Relaxed surfaces of Zr5BN4 (I4/m)

Miller indices refer to the conventional cell with roughly a = 7.4 Å, c = 4.7 Å. A slab's termination, or an adsorbate's site, needn't be the most stable one. Unless it was free, the lattice is the bulk crystal's, which may come from another functional.

A (001) slab (4 B, 16 N and 20 Zr atoms), relaxed in r2SCAN:
40
Lattice="7.3602 0 0 0 7.3602 0 0 0 21.9434" pbc="T T F"
B 3.68 3.68 7.363
N 5.161 0.737 7.538
N 0.737 2.199 7.538
N 6.623 5.161 7.538
N 2.199 6.623 7.538
Zr 0 0 7.595
Zr 2.929 1.445 7.607
Zr 5.916 2.929 7.607
Zr 1.445 4.431 7.607
Zr 4.431 5.916 7.607
N 2.941 1.473 9.72
N 5.887 2.941 9.72
N 1.473 4.419 9.72
N 4.419 5.887 9.72
B 0 0 9.797
Zr 3.68 3.68 9.797
Zr 5.149 0.742 9.87
Zr 0.742 2.211 9.87
Zr 6.618 5.149 9.87
Zr 2.211 6.618 9.87
Zr 0 0 12.147
Zr 2.938 1.469 12.074
Zr 5.891 2.938 12.074
B 3.68 3.68 12.146
Zr 1.469 4.422 12.074
Zr 4.422 5.891 12.074
N 5.153 0.739 12.224
N 0.739 2.207 12.224
N 6.621 5.153 12.224
N 2.207 6.621 12.224
Zr 5.125 0.751 14.336
Zr 0.751 2.235 14.336
Zr 3.68 3.68 14.349
Zr 6.609 5.125 14.336
Zr 2.235 6.609 14.336
N 2.943 1.481 14.406
N 5.879 2.943 14.406
N 1.481 4.417 14.406
N 4.417 5.879 14.406
B 0 0 14.58

A (001) slab with H added as an adsorbate (4 B, 1 H, 16 N and 20 Zr atoms), relaxed in r2SCAN with the first 20 atoms held:
41
Lattice="7.3602 0 0 0 7.3602 0 0 0 21.9434" pbc="T T F"
B 3.68 3.68 6.113
Zr 0 0 6.345
N 5.161 0.737 6.288
N 0.737 2.199 6.288
N 6.623 5.161 6.288
N 2.199 6.623 6.288
Zr 2.929 1.445 6.357
Zr 5.916 2.929 6.357
Zr 1.445 4.431 6.357
Zr 4.431 5.916 6.357
B 0 0 8.547
N 2.941 1.473 8.47
N 5.887 2.941 8.47
Zr 3.68 3.68 8.547
N 1.473 4.419 8.47
N 4.419 5.887 8.47
Zr 5.149 0.742 8.62
Zr 0.742 2.211 8.62
Zr 6.618 5.149 8.62
Zr 2.211 6.618 8.62
Zr 2.944 1.476 10.812
Zr 5.886 2.939 10.808
Zr 1.47 4.416 10.816
Zr 4.423 5.887 10.808
B 3.678 3.683 10.891
Zr 0.004 7.355 10.891
N 5.159 0.735 10.962
N 0.737 2.2 10.963
N 6.622 5.155 10.969
N 2.209 6.628 10.969
Zr 5.094 0.782 13.066
Zr 0.773 2.265 13.07
N 5.882 2.968 13.15
Zr 3.679 3.682 13.091
Zr 6.587 5.105 13.071
Zr 2.256 6.589 13.076
N 2.949 1.487 13.167
N 1.482 4.413 13.163
N 4.393 5.895 13.156
B 7.347 0.02 13.447
H 0.389 6.567 14.329

A (001) slab with H added as an adsorbate (4 B, 1 H, 16 N and 20 Zr atoms), relaxed in r2SCAN with the first 20 atoms held:
41
Lattice="7.3602 0 0 0 7.3602 0 0 0 21.9434" pbc="T T F"
B 3.68 3.68 6.113
Zr 0 0 6.345
N 5.161 0.737 6.288
N 0.737 2.199 6.288
N 6.623 5.161 6.288
N 2.199 6.623 6.288
Zr 2.929 1.445 6.357
Zr 5.916 2.929 6.357
Zr 1.445 4.431 6.357
Zr 4.431 5.916 6.357
B 0 0 8.547
N 2.941 1.473 8.47
N 5.887 2.941 8.47
Zr 3.68 3.68 8.547
N 1.473 4.419 8.47
N 4.419 5.887 8.47
Zr 5.149 0.742 8.62
Zr 0.742 2.211 8.62
Zr 6.618 5.149 8.62
Zr 2.211 6.618 8.62
Zr 2.939 1.475 10.806
Zr 5.885 2.939 10.806
Zr 1.475 4.421 10.806
Zr 4.421 5.885 10.806
Zr 0 0 10.901
B 3.68 3.68 10.896
N 5.152 0.734 10.966
N 0.734 2.208 10.966
N 6.626 5.152 10.966
N 2.208 6.626 10.966
Zr 5.091 0.78 13.055
Zr 0.78 2.269 13.055
Zr 3.68 3.68 13.098
Zr 6.581 5.091 13.055
Zr 2.269 6.581 13.055
N 2.946 1.479 13.171
N 5.881 2.946 13.171
N 1.479 4.414 13.171
N 4.414 5.881 13.171
B 0 0 13.352
H 0 0 14.596

A (001) slab with N added as an adsorbate (4 B, 17 N and 20 Zr atoms), relaxed in r2SCAN with the first 20 atoms held:
41
Lattice="7.3602 0 0 0 7.3602 0 0 0 21.9434" pbc="T T F"
B 3.68 3.68 6.113
Zr 0 0 6.345
N 5.161 0.737 6.288
N 0.737 2.199 6.288
N 6.623 5.161 6.288
N 2.199 6.623 6.288
Zr 2.929 1.445 6.357
Zr 5.916 2.929 6.357
Zr 1.445 4.431 6.357
Zr 4.431 5.916 6.357
B 0 0 8.547
N 2.941 1.473 8.47
N 5.887 2.941 8.47
Zr 3.68 3.68 8.547
N 1.473 4.419 8.47
N 4.419 5.887 8.47
Zr 5.149 0.742 8.62
Zr 0.742 2.211 8.62
Zr 6.618 5.149 8.62
Zr 2.211 6.618 8.62
Zr 2.941 1.46 10.818
Zr 5.903 2.97 10.821
Zr 1.469 4.42 10.837
Zr 4.403 5.893 10.834
B 3.682 3.677 10.883
Zr 0.009 7.325 10.885
N 5.157 0.743 10.957
N 0.734 2.19 10.955
N 6.616 5.162 10.972
N 2.207 6.616 10.974
Zr 5.073 0.804 13.065
Zr 0.752 2.281 13.057
N 5.882 2.977 13.131
Zr 3.661 3.672 13.084
N 1.541 4.318 13.058
N 2.93 1.479 13.174
Zr 6.577 5.144 13.175
N 4.398 5.906 13.167
Zr 2.232 6.601 13.184
B 7.303 0.087 13.662
N 0.471 6.374 14.39

A (310) slab (4 B, 16 N and 20 Zr atoms), relaxed in r2SCAN:
40
Lattice="4.6289 0 0 2.3145 11.6375 0 0 0 22.0173" pbc="T T F"
B 2.315 2.317 7.397
N 4.629 4.74 7.55
N 2.314 7.01 7.546
N 4.628 9.266 7.52
Zr 4.629 2.299 7.594
Zr 2.315 4.696 7.616
Zr 2.315 9.323 7.614
N 2.315 11.606 7.591
Zr 4.629 7.004 7.679
Zr 4.629 11.582 7.665
N 4.629 2.33 9.75
N 2.314 4.645 9.733
N 2.314 0.029 9.802
Zr 4.629 4.637 9.838
N 4.63 6.959 9.775
B 2.315 9.308 9.822
Zr 4.629 0.003 9.906
Zr 2.314 2.33 9.87
Zr 2.314 6.983 9.919
Zr 4.629 9.323 9.927
Zr 4.629 2.324 12.112
Zr 2.314 4.642 12.09
Zr 4.629 6.982 12.098
Zr 4.629 11.635 12.148
N 2.315 2.299 12.215
B 4.629 4.657 12.195
N 2.314 7.006 12.242
Zr 2.315 9.328 12.18
N 4.629 9.32 12.284
N 2.315 11.635 12.267
Zr 2.314 6.961 14.339
Zr 4.629 0.029 14.423
Zr 2.315 2.383 14.352
N 4.629 2.359 14.426
Zr 4.629 4.642 14.403
Zr 4.629 9.269 14.401
N 2.315 4.699 14.498
N 4.629 6.955 14.471
N 2.314 9.225 14.468
B 2.314 0.01 14.62

A (310) slab with H added as an adsorbate (8 B, 1 H, 32 N and 40 Zr atoms), relaxed in r2SCAN with the first 40 atoms held:
81
Lattice="9.2579 0 0 2.3145 11.6375 0 0 0 22.0173" pbc="T T F"
B 2.315 2.317 6.147
B 6.944 2.317 6.147
Zr 4.629 2.299 6.344
Zr 9.258 2.299 6.344
N 4.629 4.74 6.3
N 9.258 4.74 6.3
N 2.314 7.01 6.296
N 6.943 7.01 6.296
N 4.628 9.266 6.27
N 9.257 9.266 6.27
N 2.315 11.606 6.341
N 6.944 11.606 6.341
Zr 2.315 4.696 6.366
Zr 6.944 4.696 6.366
Zr 4.629 7.004 6.429
Zr 9.258 7.004 6.429
Zr 2.315 9.323 6.364
Zr 6.944 9.323 6.364
Zr 4.629 11.582 6.415
Zr 9.258 11.582 6.415
N 4.629 2.33 8.5
N 9.258 2.33 8.5
N 2.314 4.645 8.483
N 6.943 4.645 8.483
N 4.63 6.959 8.525
N 9.258 6.959 8.525
N 2.314 0.029 8.552
N 6.943 0.029 8.552
Zr 2.314 2.33 8.62
Zr 6.943 2.33 8.62
Zr 4.629 4.637 8.588
Zr 9.258 4.637 8.588
B 2.315 9.308 8.572
B 6.944 9.308 8.572
Zr 0 0.003 8.656
Zr 4.629 0.003 8.656
Zr 2.314 6.983 8.669
Zr 6.943 6.983 8.669
Zr 4.629 9.323 8.677
Zr 9.258 9.323 8.677
Zr 6.944 4.651 10.844
Zr 4.626 2.32 10.862
Zr 9.261 2.323 10.862
Zr 2.315 4.676 10.863
B 4.629 4.655 10.949
B 9.257 4.655 10.948
Zr 4.593 6.981 10.866
Zr 9.291 6.982 10.866
Zr 2.314 9.284 10.94
Zr 6.943 9.315 10.931
Zr 4.625 11.626 10.902
Zr 9.261 11.629 10.902
N 2.313 2.3 10.969
N 6.942 2.301 10.97
N 2.315 6.997 10.987
N 6.944 7.005 11.008
N 4.628 9.313 11.047
N 9.259 9.313 11.047
N 2.313 11.624 11.02
N 6.943 11.625 11.021
Zr 2.312 2.38 13.105
Zr 6.942 2.381 13.105
Zr 6.944 6.96 13.094
Zr 4.628 0.02 13.175
Zr 9.257 0.018 13.173
N 4.628 2.357 13.176
N 9.26 2.358 13.175
Zr 4.626 4.645 13.158
Zr 9.26 4.645 13.158
N 2.314 4.676 13.201
N 6.943 4.697 13.236
N 4.644 6.955 13.196
N 9.244 6.954 13.197
N 6.943 9.227 13.221
N 2.314 9.25 13.203
Zr 4.626 9.262 13.168
Zr 9.262 9.263 13.168
Zr 2.313 6.963 13.325
B 2.315 0.008 13.353
B 6.943 0.011 13.354
H 2.318 6.958 15.262

A (310) slab with H added as an adsorbate (8 B, 1 H, 32 N and 40 Zr atoms), relaxed in r2SCAN with the first 40 atoms held:
81
Lattice="9.2579 0 0 2.3145 11.6375 0 0 0 22.0173" pbc="T T F"
B 2.315 2.317 6.147
B 6.944 2.317 6.147
Zr 4.629 2.299 6.344
Zr 9.258 2.299 6.344
N 4.629 4.74 6.3
N 9.258 4.74 6.3
N 2.314 7.01 6.296
N 6.943 7.01 6.296
N 4.628 9.266 6.27
N 9.257 9.266 6.27
N 2.315 11.606 6.341
N 6.944 11.606 6.341
Zr 2.315 4.696 6.366
Zr 6.944 4.696 6.366
Zr 4.629 7.004 6.429
Zr 9.258 7.004 6.429
Zr 2.315 9.323 6.364
Zr 6.944 9.323 6.364
Zr 4.629 11.582 6.415
Zr 9.258 11.582 6.415
N 4.629 2.33 8.5
N 9.258 2.33 8.5
N 2.314 4.645 8.483
N 6.943 4.645 8.483
N 4.63 6.959 8.525
N 9.258 6.959 8.525
N 2.314 0.029 8.552
N 6.943 0.029 8.552
Zr 2.314 2.33 8.62
Zr 6.943 2.33 8.62
Zr 4.629 4.637 8.588
Zr 9.258 4.637 8.588
B 2.315 9.308 8.572
B 6.944 9.308 8.572
Zr 0 0.003 8.656
Zr 4.629 0.003 8.656
Zr 2.314 6.983 8.669
Zr 6.943 6.983 8.669
Zr 4.629 9.323 8.677
Zr 9.258 9.323 8.677
Zr 2.315 4.646 10.835
Zr 6.945 4.643 10.838
Zr 4.628 6.979 10.839
Zr 9.258 6.976 10.837
Zr 2.304 0.003 10.888
Zr 4.63 2.32 10.86
Zr 9.253 2.322 10.864
B 4.63 4.654 10.948
B 9.256 4.651 10.946
Zr 2.314 9.317 10.929
Zr 6.943 9.321 10.927
Zr 9.261 11.631 10.887
N 2.316 2.299 10.984
N 6.941 2.3 10.968
N 2.314 7.001 11.002
N 6.945 7.002 11.001
N 4.631 9.315 11.047
N 9.258 9.31 11.034
N 2.313 11.624 11.029
N 6.944 11.628 11.02
Zr 2.311 2.395 13.108
Zr 6.933 2.369 13.104
Zr 2.309 6.953 13.09
Zr 6.955 6.955 13.088
Zr 9.263 9.254 13.147
Zr 4.652 0.008 13.153
Zr 9.237 0.012 13.169
N 4.633 2.361 13.174
N 9.255 2.365 13.161
Zr 4.636 4.643 13.155
Zr 9.244 4.643 13.151
N 2.316 4.665 13.243
N 6.943 4.686 13.24
N 9.261 6.947 13.234
N 4.625 6.953 13.24
N 2.317 9.207 13.215
Zr 4.639 9.226 13.155
N 6.946 9.216 13.209
B 6.953 0.005 13.379
B 4.636 11.626 13.507
H 1.727 0.677 14.389

A (310) slab with N added as an adsorbate (8 B, 33 N and 40 Zr atoms), relaxed in r2SCAN with the first 40 atoms held:
81
Lattice="9.2579 0 0 2.3145 11.6375 0 0 0 22.0173" pbc="T T F"
B 2.315 2.317 6.147
B 6.944 2.317 6.147
Zr 4.629 2.299 6.344
Zr 9.258 2.299 6.344
N 4.629 4.74 6.3
N 9.258 4.74 6.3
N 2.314 7.01 6.296
N 6.943 7.01 6.296
N 4.628 9.266 6.27
N 9.257 9.266 6.27
N 2.315 11.606 6.341
N 6.944 11.606 6.341
Zr 2.315 4.696 6.366
Zr 6.944 4.696 6.366
Zr 4.629 7.004 6.429
Zr 9.258 7.004 6.429
Zr 2.315 9.323 6.364
Zr 6.944 9.323 6.364
Zr 4.629 11.582 6.415
Zr 9.258 11.582 6.415
N 4.629 2.33 8.5
N 9.258 2.33 8.5
N 2.314 4.645 8.483
N 6.943 4.645 8.483
N 4.63 6.959 8.525
N 9.258 6.959 8.525
N 2.314 0.029 8.552
N 6.943 0.029 8.552
Zr 2.314 2.33 8.62
Zr 6.943 2.33 8.62
Zr 4.629 4.637 8.588
Zr 9.258 4.637 8.588
B 2.315 9.308 8.572
B 6.944 9.308 8.572
Zr 0 0.003 8.656
Zr 4.629 0.003 8.656
Zr 2.314 6.983 8.669
Zr 6.943 6.983 8.669
Zr 4.629 9.323 8.677
Zr 9.258 9.323 8.677
Zr 6.935 0.02 10.84
Zr 2.308 4.633 10.835
Zr 4.636 6.982 10.832
Zr 9.254 6.977 10.844
Zr 4.642 2.313 10.882
Zr 9.237 2.31 10.873
Zr 6.94 4.611 10.859
B 4.622 4.656 10.936
B 9.254 4.651 10.947
Zr 2.309 9.334 10.928
Zr 6.958 9.337 10.932
Zr 4.647 11.636 10.903
N 2.311 2.302 10.961
N 6.935 2.306 10.961
N 2.319 7.008 10.993
N 6.947 7.004 11.001
N 4.637 9.318 11.031
N 9.265 9.327 11.032
N 2.322 11.617 11.022
N 6.945 11.628 11.034
Zr 2.312 2.383 13.094
N 4.561 2.41 13.105
Zr 4.601 4.657 13.145
Zr 2.327 6.958 13.079
Zr 6.949 6.963 13.091
Zr 4.651 9.254 13.146
Zr 4.64 0.022 13.23
N 9.222 2.337 13.186
Zr 6.92 2.384 13.22
Zr 9.261 4.645 13.156
N 2.309 4.684 13.237
N 6.932 4.651 13.243
N 4.624 6.956 13.224
N 9.244 6.953 13.237
N 2.335 9.217 13.201
N 6.946 9.215 13.221
Zr 9.29 9.213 13.162
Zr 2.373 11.633 13.173
B 2.324 0.005 13.377
B 9.276 11.472 13.995
N 6.377 0.892 14.606

A (310) slab with N added as an adsorbate (8 B, 33 N and 40 Zr atoms), relaxed in r2SCAN with the first 40 atoms held:
81
Lattice="9.2579 0 0 2.3145 11.6375 0 0 0 22.0173" pbc="T T F"
B 2.315 2.317 6.147
B 6.944 2.317 6.147
Zr 4.629 2.299 6.344
Zr 9.258 2.299 6.344
N 4.629 4.74 6.3
N 9.258 4.74 6.3
N 2.314 7.01 6.296
N 6.943 7.01 6.296
N 4.628 9.266 6.27
N 9.257 9.266 6.27
N 2.315 11.606 6.341
N 6.944 11.606 6.341
Zr 2.315 4.696 6.366
Zr 6.944 4.696 6.366
Zr 4.629 7.004 6.429
Zr 9.258 7.004 6.429
Zr 2.315 9.323 6.364
Zr 6.944 9.323 6.364
Zr 4.629 11.582 6.415
Zr 9.258 11.582 6.415
N 4.629 2.33 8.5
N 9.258 2.33 8.5
N 2.314 4.645 8.483
N 6.943 4.645 8.483
N 4.63 6.959 8.525
N 9.258 6.959 8.525
N 2.314 0.029 8.552
N 6.943 0.029 8.552
Zr 2.314 2.33 8.62
Zr 6.943 2.33 8.62
Zr 4.629 4.637 8.588
Zr 9.258 4.637 8.588
B 2.315 9.308 8.572
B 6.944 9.308 8.572
Zr 0 0.003 8.656
Zr 4.629 0.003 8.656
Zr 2.314 6.983 8.669
Zr 6.943 6.983 8.669
Zr 4.629 9.323 8.677
Zr 9.258 9.323 8.677
Zr 2.313 4.64 10.844
Zr 6.94 4.638 10.833
Zr 9.264 6.986 10.835
Zr 4.634 11.623 10.843
Zr 4.615 2.306 10.863
Zr 9.256 2.309 10.859
B 4.624 4.656 10.945
B 9.254 4.651 10.939
Zr 4.632 7.004 10.859
Zr 2.338 9.333 10.936
Zr 6.924 9.334 10.945
Zr 9.24 11.629 10.905
N 9.248 0.003 11.016
N 2.306 2.295 10.956
N 6.928 2.296 10.959
N 2.322 7.003 11.005
N 6.952 6.997 10.986
N 4.637 9.316 11.043
N 9.26 9.313 11.032
N 6.94 11.633 11.031
Zr 2.271 2.423 13.111
Zr 6.923 2.384 13.1
Zr 9.244 4.642 13.146
Zr 6.977 6.941 13.077
Zr 2.312 6.954 13.093
N 7.018 9.134 13.138
Zr 9.266 9.252 13.142
Zr 4.612 0.047 13.241
Zr 9.197 0.047 13.164
N 4.619 2.366 13.178
N 9.238 2.36 13.16
Zr 4.625 4.635 13.156
N 6.942 4.677 13.24
N 4.633 6.988 13.226
N 9.264 6.951 13.225
N 2.342 9.234 13.233
N 2.322 4.687 13.252
Zr 4.637 9.249 13.256
B 6.922 0.01 13.384
B 2.275 0.139 13.908
N 5.309 10.799 14.546

A (310) slab with N added as an adsorbate (8 B, 33 N and 40 Zr atoms), relaxed in r2SCAN with the first 40 atoms held:
81
Lattice="9.2579 0 0 2.3145 11.6375 0 0 0 22.0173" pbc="T T F"
B 2.315 2.317 6.147
B 6.944 2.317 6.147
Zr 4.629 2.299 6.344
Zr 9.258 2.299 6.344
N 4.629 4.74 6.3
N 9.258 4.74 6.3
N 2.314 7.01 6.296
N 6.943 7.01 6.296
N 4.628 9.266 6.27
N 9.257 9.266 6.27
N 2.315 11.606 6.341
N 6.944 11.606 6.341
Zr 2.315 4.696 6.366
Zr 6.944 4.696 6.366
Zr 4.629 7.004 6.429
Zr 9.258 7.004 6.429
Zr 2.315 9.323 6.364
Zr 6.944 9.323 6.364
Zr 4.629 11.582 6.415
Zr 9.258 11.582 6.415
N 4.629 2.33 8.5
N 9.258 2.33 8.5
N 2.314 4.645 8.483
N 6.943 4.645 8.483
N 4.63 6.959 8.525
N 9.258 6.959 8.525
N 2.314 0.029 8.552
N 6.943 0.029 8.552
Zr 2.314 2.33 8.62
Zr 6.943 2.33 8.62
Zr 4.629 4.637 8.588
Zr 9.258 4.637 8.588
B 2.315 9.308 8.572
B 6.944 9.308 8.572
Zr 0 0.003 8.656
Zr 4.629 0.003 8.656
Zr 2.314 6.983 8.669
Zr 6.943 6.983 8.669
Zr 4.629 9.323 8.677
Zr 9.258 9.323 8.677
Zr 2.319 4.634 10.84
Zr 6.944 4.645 10.837
Zr 9.254 6.984 10.838
Zr 4.623 11.621 10.842
Zr 4.631 2.311 10.858
Zr 9.273 2.302 10.864
B 9.26 4.647 10.942
B 4.635 4.66 10.942
Zr 4.62 7.007 10.858
Zr 2.331 9.332 10.946
Zr 6.918 9.337 10.937
Zr 9.276 11.629 10.904
N 4.637 0.003 11.014
N 2.321 2.293 10.957
N 6.957 2.301 10.958
N 2.302 6.991 10.989
N 6.942 7.009 11.003
N 4.62 9.316 11.046
N 9.252 9.313 11.032
N 2.319 11.63 11.035
Zr 2.359 2.421 13.114
Zr 6.959 2.385 13.098
Zr 2.275 6.939 13.081
Zr 6.953 6.957 13.09
N 2.235 9.131 13.141
Zr 9.249 9.255 13.143
Zr 0.013 0.042 13.242
Zr 4.69 0.054 13.163
N 4.65 2.368 13.161
N 9.268 2.356 13.179
Zr 9.256 4.624 13.152
N 2.308 4.671 13.249
Zr 4.648 4.654 13.151
N 6.941 4.692 13.244
N 4.626 6.985 13.229
N 9.247 6.953 13.223
N 6.917 9.237 13.233
Zr 4.624 9.242 13.256
B 6.962 0.013 13.381
B 2.354 0.137 13.927
N 3.95 10.791 14.548

A (310) slab (8 B, 32 N and 40 Zr atoms), relaxed in r2SCAN with the first 40 atoms held:
80
Lattice="9.2579 0 0 2.3145 11.6375 0 0 0 22.0173" pbc="T T F"
B 2.315 2.317 6.147
B 6.944 2.317 6.147
Zr 4.629 2.299 6.344
Zr 9.258 2.299 6.344
N 4.629 4.74 6.3
N 9.258 4.74 6.3
N 2.314 7.01 6.296
N 6.943 7.01 6.296
N 4.628 9.266 6.27
N 9.257 9.266 6.27
N 2.315 11.606 6.341
N 6.944 11.606 6.341
Zr 2.315 4.696 6.366
Zr 6.944 4.696 6.366
Zr 4.629 7.004 6.429
Zr 9.258 7.004 6.429
Zr 2.315 9.323 6.364
Zr 6.944 9.323 6.364
Zr 4.629 11.582 6.415
Zr 9.258 11.582 6.415
N 4.629 2.33 8.5
N 9.258 2.33 8.5
N 2.314 4.645 8.483
N 6.943 4.645 8.483
N 4.63 6.959 8.525
N 9.258 6.959 8.525
N 2.314 0.029 8.552
N 6.943 0.029 8.552
Zr 2.314 2.33 8.62
Zr 6.943 2.33 8.62
Zr 4.629 4.637 8.588
Zr 9.258 4.637 8.588
B 2.315 9.308 8.572
B 6.944 9.308 8.572
Zr 0 0.003 8.656
Zr 4.629 0.003 8.656
Zr 2.314 6.983 8.669
Zr 6.943 6.983 8.669
Zr 4.629 9.323 8.677
Zr 9.258 9.323 8.677
Zr 2.315 4.648 10.841
Zr 6.944 4.647 10.841
Zr 4.628 6.983 10.84
Zr 9.257 6.983 10.84
Zr 4.629 2.321 10.861
Zr 9.258 2.321 10.861
B 4.629 4.655 10.949
B 9.258 4.655 10.949
Zr 2.315 9.322 10.929
Zr 6.944 9.322 10.929
Zr 4.628 11.633 10.898
Zr 9.258 11.633 10.9
N 2.314 2.3 10.972
N 6.943 2.3 10.971
N 2.315 7.004 11.008
N 6.944 7.004 11.008
N 4.629 9.316 11.042
N 9.258 9.316 11.042
N 2.314 11.631 11.022
N 6.942 11.631 11.022
Zr 2.314 2.381 13.106
Zr 6.942 2.381 13.106
Zr 2.316 6.961 13.094
Zr 6.945 6.961 13.094
Zr 4.628 0.023 13.176
Zr 9.258 0.024 13.176
N 4.63 2.358 13.178
N 9.259 2.358 13.178
Zr 4.629 4.646 13.153
Zr 9.259 4.646 13.153
N 2.314 4.694 13.241
N 6.943 4.695 13.24
N 4.629 6.956 13.233
N 9.258 6.956 13.232
N 2.314 9.229 13.22
N 6.944 9.229 13.221
Zr 4.63 9.262 13.154
Zr 9.259 9.262 13.154
B 2.315 0.01 13.369
B 6.944 0.01 13.368

A (310) slab with N8Zr10 beyond the crystal's formula (8 B, 40 N and 50 Zr atoms), relaxed in r2SCAN:
98
Lattice="9.2579 0 0 2.3145 11.6375 0 0 0 24.3448" pbc="T T F"
B 6.944 2.319 7.405
N 4.592 4.698 7.527
N 9.297 4.692 7.532
N 6.946 6.995 7.548
N 4.632 9.3 7.507
N 9.255 9.264 7.502
N 2.358 11.619 7.528
N 6.898 11.625 7.53
Zr 4.659 2.326 7.608
Zr 9.226 2.322 7.607
N 2.313 6.964 7.554
Zr 2.293 9.29 7.59
Zr 6.965 9.299 7.592
Zr 4.627 11.483 7.647
Zr 9.261 11.586 7.647
Zr 6.94 4.698 7.652
Zr 2.316 4.793 7.652
Zr 4.652 6.995 7.696
Zr 9.234 6.991 7.698
N 2.314 0.015 9.82
N 6.944 0.017 9.823
N 4.63 2.332 9.815
Zr 6.941 2.32 9.838
N 9.255 2.334 9.812
N 2.314 4.647 9.816
N 6.944 4.645 9.806
N 4.631 6.971 9.844
N 9.256 6.97 9.847
B 2.311 9.306 9.827
B 6.947 9.307 9.826
Zr 0.008 0.02 9.859
Zr 4.621 0.021 9.859
Zr 2.317 2.322 9.925
Zr 4.618 4.632 9.853
Zr 9.268 4.631 9.853
Zr 2.319 6.975 9.908
Zr 6.94 6.981 9.922
Zr 4.628 9.325 9.895
Zr 9.259 9.322 9.893
N 2.315 2.311 12.142
N 6.943 2.309 12.144
Zr 4.625 11.629 12.139
N 6.944 11.624 12.148
Zr 9.261 11.635 12.142
Zr 4.632 2.314 12.178
Zr 9.254 2.309 12.18
Zr 6.942 4.645 12.172
Zr 2.315 4.665 12.173
B 4.629 4.655 12.172
B 9.258 4.655 12.172
N 2.315 7.001 12.201
Zr 4.626 6.996 12.167
N 6.943 6.999 12.203
Zr 9.261 7.001 12.165
Zr 2.311 9.313 12.203
N 4.628 9.323 12.196
Zr 6.947 9.318 12.206
N 9.259 9.329 12.192
N 2.313 11.618 12.153
Zr 2.318 2.329 14.423
Zr 6.939 2.335 14.437
Zr 6.941 6.988 14.42
Zr 6.945 11.623 14.45
B 2.31 0.003 14.519
B 6.947 0.004 14.518
N 4.627 2.339 14.5
N 9.26 2.34 14.498
N 2.314 4.665 14.539
Zr 4.64 4.678 14.492
N 6.944 4.663 14.529
Zr 9.247 4.679 14.492
Zr 2.317 6.99 14.507
N 4.627 6.978 14.529
N 9.26 6.976 14.533
N 2.314 9.293 14.522
Zr 4.636 9.289 14.486
N 6.944 9.295 14.524
Zr 9.25 9.29 14.486
Zr 2.313 11.626 14.452
Zr 4.606 2.315 16.648
Zr 9.281 2.319 16.647
Zr 6.942 4.517 16.693
Zr 2.318 4.612 16.693
Zr 4.598 6.984 16.737
Zr 9.289 6.988 16.738
Zr 2.312 9.362 16.698
Zr 6.945 9.465 16.698
Zr 2.292 0.011 16.753
N 4.626 0.01 16.838
Zr 6.965 0.02 16.755
N 9.261 0.046 16.843
N 2.312 2.315 16.797
N 6.945 2.346 16.791
N 4.666 4.612 16.818
N 9.219 4.618 16.813
N 4.674 9.323 16.815
N 9.215 9.328 16.817
B 2.314 6.991 16.94

A (310) slab with N16Zr20 beyond the crystal's formula (6 B, 40 N and 50 Zr atoms), relaxed in r2SCAN:
96
Lattice="9.2579 0 0 2.3145 11.6375 0 0 0 24.3448" pbc="T T F"
B 6.945 2.324 7.423
N 4.594 4.689 7.543
N 9.296 4.689 7.536
N 2.312 6.996 7.536
N 4.618 9.296 7.507
N 9.258 9.267 7.492
N 2.35 11.615 7.521
Zr 4.669 2.314 7.615
Zr 9.232 2.314 7.615
N 6.94 7.001 7.568
Zr 6.966 9.295 7.6
N 6.883 11.631 7.553
Zr 6.945 4.711 7.655
Zr 2.313 4.823 7.66
Zr 4.612 7.031 7.716
Zr 9.273 7.026 7.715
Zr 2.298 9.288 7.655
Zr 4.592 11.458 7.679
Zr 9.301 11.558 7.681
N 2.324 0.03 9.837
N 6.942 0.016 9.845
N 4.633 2.331 9.798
N 9.256 2.319 9.816
N 6.943 4.646 9.8
N 2.318 4.654 9.827
B 6.945 9.307 9.84
Zr 0.01 0.044 9.865
Zr 4.624 0.013 9.87
Zr 2.311 2.329 9.928
Zr 6.95 2.314 9.859
Zr 9.272 4.646 9.852
Zr 4.617 4.659 9.855
Zr 2.314 6.928 9.909
N 4.636 6.979 9.872
Zr 6.941 6.982 9.931
N 9.253 6.974 9.872
Zr 4.642 9.314 9.913
Zr 9.243 9.314 9.902
Zr 9.285 11.622 12.045
N 2.319 2.31 12.141
Zr 4.603 11.618 12.132
Zr 4.646 2.303 12.177
N 6.942 2.297 12.156
Zr 9.244 2.293 12.178
Zr 6.943 4.64 12.174
Zr 2.315 4.67 12.171
B 4.629 4.655 12.172
B 9.258 4.655 12.172
N 2.316 7.013 12.189
Zr 4.612 7.007 12.167
N 6.939 7 12.204
Zr 9.272 7.017 12.167
N 4.626 9.316 12.188
Zr 6.969 9.329 12.213
N 9.258 9.334 12.192
N 2.314 11.614 12.153
N 6.946 11.632 12.157
Zr 2.287 9.326 12.3
Zr 2.317 2.328 14.414
Zr 6.944 2.382 14.436
Zr 6.947 6.981 14.417
Zr 2.329 11.634 14.443
Zr 6.931 11.633 14.432
B 2.313 0.003 14.505
N 4.622 2.331 14.473
N 9.263 2.336 14.473
N 2.315 4.664 14.544
Zr 4.64 4.651 14.49
N 6.94 4.656 14.517
Zr 9.244 4.664 14.493
Zr 2.308 6.996 14.486
N 4.625 6.979 14.547
N 9.26 6.991 14.529
N 2.316 9.294 14.5
Zr 4.634 9.297 14.474
N 6.934 9.28 14.508
Zr 9.248 9.266 14.48
Zr 4.646 2.279 16.629
Zr 9.242 2.284 16.63
Zr 2.291 0.015 16.744
Zr 6.96 0.022 16.69
Zr 6.944 4.487 16.685
Zr 2.313 4.599 16.69
Zr 4.589 6.996 16.73
Zr 9.284 6.996 16.73
Zr 2.271 9.389 16.663
Zr 6.98 9.49 16.665
N 4.64 0.014 16.838
N 2.318 2.309 16.777
N 6.946 2.314 16.809
N 4.664 4.621 16.802
N 9.22 4.621 16.809
N 4.689 9.316 16.792
N 9.222 9.333 16.824
N 9.257 0.043 16.853
B 2.313 6.986 16.922
